Relaxed surfaces of SiC (F-43m)

Miller indices refer to the conventional cell with roughly a = 4.3 Å. A slab's termination, or an adsorbate's site, needn't be the most stable one. Unless it was free, the lattice is the bulk crystal's, which may come from another functional.

A (100) slab with Si beyond the crystal's formula (C6Si7), relaxed in r2SCAN+rVV10:
13
Lattice="3.0776 0 0 0 3.0776 0 0 0 26.777" pbc="T T F"
Si 0 0 6.848
C 0 1.539 7.959
Si 1.539 1.539 9.04
C 1.539 0 10.126
Si 0 0 11.213
C 0 1.539 12.301
Si 1.539 1.539 13.389
C 1.539 0 14.476
Si 0 0 15.564
C 0 1.539 16.651
Si 1.539 1.539 17.737
C 1.539 0 18.818
Si 0 0 19.929

A (100) slab with Si3 beyond the crystal's formula (C5Si8), relaxed in r2SCAN+rVV10:
13
Lattice="3.0776 0 0 0 3.0776 0 0 0 28.9532" pbc="T T F"
Si 0.118 1.42 7.13
Si 1.657 1.42 9.035
C 1.657 2.959 10.126
Si 0.118 2.959 11.213
C 0.118 1.42 12.3
Si 1.657 1.42 13.389
C 1.657 2.959 14.477
Si 0.118 2.959 15.564
C 0.118 1.42 16.653
Si 1.657 1.42 17.74
C 1.657 2.959 18.828
Si 0.118 2.959 19.918
Si 0.118 1.42 21.824

A (100) slab with Si4 beyond the crystal's formula (C12Si16), relaxed in r2SCAN+rVV10:
28
Lattice="4.3523 0 0 0 4.3523 0 0 0 31.1294" pbc="T T F"
Si 1.444 1.493 7.398
Si 4.13 2.28 9.02
Si 2.231 4.179 9.02
C 3.197 1.053 10.128
C 1.004 3.246 10.128
Si 2.079 2.127 11.204
Si 4.289 4.338 11.218
C 1.01 1.059 12.315
C 3.183 3.231 12.285
Si 4.27 2.148 13.388
Si 2.1 4.318 13.388
C 3.186 1.057 14.476
C 1.009 3.234 14.478
Si 2.098 2.143 15.565
Si 4.275 4.323 15.565
C 1.011 1.057 16.654
C 3.188 3.234 16.652
Si 4.279 2.148 17.742
Si 2.097 4.318 17.742
C 3.187 1.059 18.814
C 1.014 3.231 18.845
Si 2.118 2.127 19.925
Si 4.26 4.338 19.911
C 0.999 1.053 21.002
C 3.193 3.246 21.001
Si 0.067 2.28 22.11
Si 1.966 4.179 22.11
Si 2.753 1.493 23.732

A (100) slab with C2 beyond the crystal's formula (C14Si12), relaxed in r2SCAN+rVV10:
26
Lattice="4.3523 0 0 0 4.3523 0 0 0 26.777" pbc="T T F"
C 2.665 0.489 7.074
C 1.687 3.863 7.074
Si 0 0 7.873
Si 2.176 2.176 7.873
C 1.015 1.162 9.023
C 3.337 3.19 9.023
Si 2.176 0 10.076
Si 0 2.176 10.17
C 3.251 1.073 11.213
C 1.101 3.279 11.213
Si 0 0 12.303
Si 2.176 2.176 12.298
C 1.088 1.097 13.389
C 3.264 3.256 13.389
Si 2.176 0 14.474
Si 0 2.176 14.479
C 3.277 1.073 15.564
C 1.075 3.279 15.564
Si 2.176 2.176 16.607
Si 0 0 16.701
C 1.161 1.162 17.754
C 3.191 3.19 17.754
Si 2.176 0 18.904
Si 0 2.176 18.904
C 3.863 0.489 19.703
C 0.489 3.863 19.703
